Relaxed structures: P42/mnm RuO2(110) on Pm-3m SrMg(110)

4 cells of RuO2(110) on 3 of SrMg(110), with [001] along [1-10]; the film is strained by −0.8% and −5.0% in the plane and +2.4% along its normal. The learned potential PET-MAD placed the film on the substrate, for up to three pairs of terminations. DFT then relaxed up to 6 Å on each side of the interface, with the rest of the substrate held and the rest of the film rigid, and the same atoms of each slab alone.

The interface (12 Mg, 64 O, 32 Ru and 12 Sr atoms), relaxed in r2SCAN+rVV10:
120
Lattice="0 5.9101 0 -12.5372 0 0 0 0 35.84" pbc="T T F"
Sr -8.358 2.946 6.562
Sr -4.179 2.946 6.562
Sr 0 2.946 6.562
Mg -10.448 5.902 6.768
Mg -6.269 5.902 6.768
Mg -2.09 5.902 6.768
Mg -10.445 2.956 9.462
Mg -6.266 2.956 9.462
Mg -2.087 2.956 9.462
Sr -8.358 5.909 9.569
Sr -4.179 5.909 9.569
Sr 0.001 5.909 9.569
Sr -4.234 2.906 12.377
Mg -2.047 5.75 12.46
Mg -10.433 5.754 12.541
Mg -6.368 5.838 12.457
Sr -8.342 2.881 12.571
Sr -0.11 2.825 12.905
Sr -4.136 0.041 15.257
O -0.197 2.621 15.312
Sr -8.395 0.021 15.772
Mg -10.859 3.022 15.786
Mg -2.045 3.006 15.842
Sr -12.13 0.167 15.925
Mg -4.901 3.006 16.32
O -10.095 1.507 16.711
O -3.373 1.69 16.692
O -3.38 4.34 16.713
O -10.141 4.544 16.717
O -7.987 0.064 18.117
O -5.532 0.068 18.12
O -8.097 3.026 18.128
O -11.915 0.075 18.259
Ru -3.596 0.066 18.338
O -1.734 0.07 18.267
Ru -6.688 1.704 18.318
O -11.853 3.029 18.253
Ru -9.95 3.029 18.326
O -5.187 3.019 18.264
Ru -6.681 4.333 18.322
Ru -9.989 0.071 18.378
Ru -3.053 3.022 18.402
Ru -0.725 1.763 18.451
Ru -0.731 4.284 18.456
O -9.907 1.55 19.602
O -3.484 1.546 19.616
O -9.914 4.507 19.603
O -3.488 4.501 19.616
O -6.754 1.547 20.272
O -0.527 1.553 20.329
O -6.753 4.515 20.274
O -0.519 4.514 20.341
Ru -6.761 0.076 21.535
O -4.85 0.074 21.52
O -4.873 3.029 21.544
O -11.114 0.076 21.557
O -8.673 0.075 21.551
O -2.391 0.074 21.613
Ru -0.488 0.078 21.582
Ru -9.893 1.573 21.562
Ru -3.62 1.562 21.575
O -11.164 3.03 21.564
O -8.621 3.031 21.553
Ru -6.748 3.03 21.567
O -2.372 3.029 21.605
Ru -0.504 3.029 21.603
Ru -9.894 4.488 21.563
Ru -3.62 4.497 21.576
O -6.755 1.553 22.866
O -0.487 1.553 22.866
O -6.755 4.508 22.866
O -0.487 4.508 22.866
O -9.894 1.554 23.508
O -3.626 1.554 23.508
O -9.894 4.509 23.508
O -3.626 4.509 23.508
O -11.792 0.077 24.81
Ru -9.894 0.076 24.778
O -7.997 0.077 24.804
O -5.523 0.077 24.81
Ru -3.626 0.076 24.778
O -1.728 0.077 24.804
Ru -6.761 1.554 24.836
Ru -0.492 1.554 24.836
O -11.792 3.032 24.81
Ru -9.894 3.031 24.778
O -7.997 3.032 24.804
O -5.523 3.032 24.81
Ru -3.626 3.031 24.778
O -1.728 3.032 24.804
Ru -6.761 4.509 24.836
Ru -0.492 4.509 24.836
O -9.89 1.554 26.051
O -3.622 1.554 26.051
O -9.89 4.509 26.051
O -3.622 4.509 26.051
O -6.763 1.551 26.786
O -0.494 1.551 26.786
O -6.763 4.506 26.786
O -0.494 4.506 26.786
Ru -9.896 1.55 27.92
Ru -3.627 1.55 27.92
Ru -9.896 4.505 27.92
Ru -3.627 4.505 27.92
O -11.125 0.073 28.084
O -8.667 0.074 28.09
Ru -6.763 0.075 28.123
O -4.856 0.073 28.084
O -2.398 0.074 28.09
Ru -0.494 0.075 28.123
O -11.125 3.028 28.084
O -8.667 3.029 28.09
Ru -6.763 3.03 28.123
O -4.856 3.028 28.084
O -2.398 3.029 28.09
Ru -0.494 3.03 28.123
O -6.762 1.552 29.292
O -0.493 1.552 29.292
O -6.762 4.507 29.292
O -0.493 4.507 29.292

The strained slab of P42/mnm RuO2(110) alone (64 O and 32 Ru atoms), relaxed in r2SCAN+rVV10:
96
Lattice="0 5.9101 0 -12.5372 0 0 0 0 25.6" pbc="T T F"
O -3.792 1.514 6.565
O -10.061 4.468 6.565
O -10.059 1.514 6.881
O -3.79 4.468 6.881
Ru -3.787 0.139 7.916
Ru -3.791 2.888 7.915
Ru -10.056 3.094 7.916
Ru -10.059 5.843 7.915
O -11.975 0.01 8.002
O -8.143 0.009 7.995
O -5.703 0.062 8.001
O -1.871 0.062 7.997
O -11.971 3.017 8.001
O -8.139 3.017 7.996
O -5.706 2.965 8.002
O -1.874 2.965 7.995
Ru -6.946 1.512 8.178
Ru -0.632 1.515 8.178
Ru -6.9 4.47 8.178
Ru -0.677 4.467 8.178
O -10.058 1.513 9.245
O -3.789 4.468 9.245
O -3.787 1.514 9.347
O -10.056 4.469 9.347
O -6.944 1.513 10.032
O -0.641 1.513 10.033
O -6.909 4.468 10.033
O -0.675 4.468 10.032
Ru -10.06 1.514 11.191
Ru -3.791 4.469 11.191
O -11.303 0.042 11.258
O -8.816 0.042 11.267
Ru -6.926 0.036 11.322
O -5.035 0.031 11.262
O -2.548 0.03 11.263
Ru -0.657 0.036 11.322
Ru -3.791 1.514 11.271
O -11.303 2.986 11.262
O -8.816 2.986 11.264
Ru -6.926 2.991 11.322
O -5.035 2.997 11.258
O -2.548 2.997 11.267
Ru -0.657 2.991 11.322
Ru -10.06 4.469 11.271
O -6.925 1.513 12.577
O -0.656 1.513 12.577
O -6.925 4.468 12.577
O -0.656 4.468 12.577
O -10.064 1.514 13.219
O -3.795 1.514 13.219
O -10.064 4.469 13.219
O -3.795 4.469 13.219
O -11.961 0.037 14.521
Ru -10.064 0.036 14.489
O -8.166 0.037 14.515
O -5.693 0.037 14.521
Ru -3.795 0.036 14.489
O -1.897 0.037 14.515
Ru -6.93 1.514 14.547
Ru -0.661 1.514 14.547
O -11.961 2.992 14.521
Ru -10.064 2.991 14.489
O -8.166 2.992 14.515
O -5.693 2.992 14.521
Ru -3.795 2.991 14.489
O -1.897 2.992 14.515
Ru -6.93 4.469 14.547
Ru -0.661 4.469 14.547
O -10.06 1.514 15.762
O -3.791 1.514 15.762
O -10.06 4.469 15.762
O -3.791 4.469 15.762
O -6.932 1.511 16.497
O -0.663 1.511 16.497
O -6.932 4.466 16.497
O -0.663 4.466 16.497
Ru -10.065 1.51 17.631
Ru -3.797 1.51 17.631
Ru -10.065 4.465 17.631
Ru -3.797 4.465 17.631
O -11.294 0.033 17.795
O -8.836 0.034 17.801
Ru -6.932 0.035 17.834
O -5.026 0.033 17.795
O -2.567 0.034 17.801
Ru -0.663 0.035 17.834
O -11.294 2.988 17.795
O -8.836 2.989 17.801
Ru -6.932 2.99 17.834
O -5.026 2.988 17.795
O -2.567 2.989 17.801
Ru -0.663 2.99 17.834
O -6.931 1.512 19.003
O -0.663 1.512 19.003
O -6.931 4.467 19.003
O -0.663 4.467 19.003
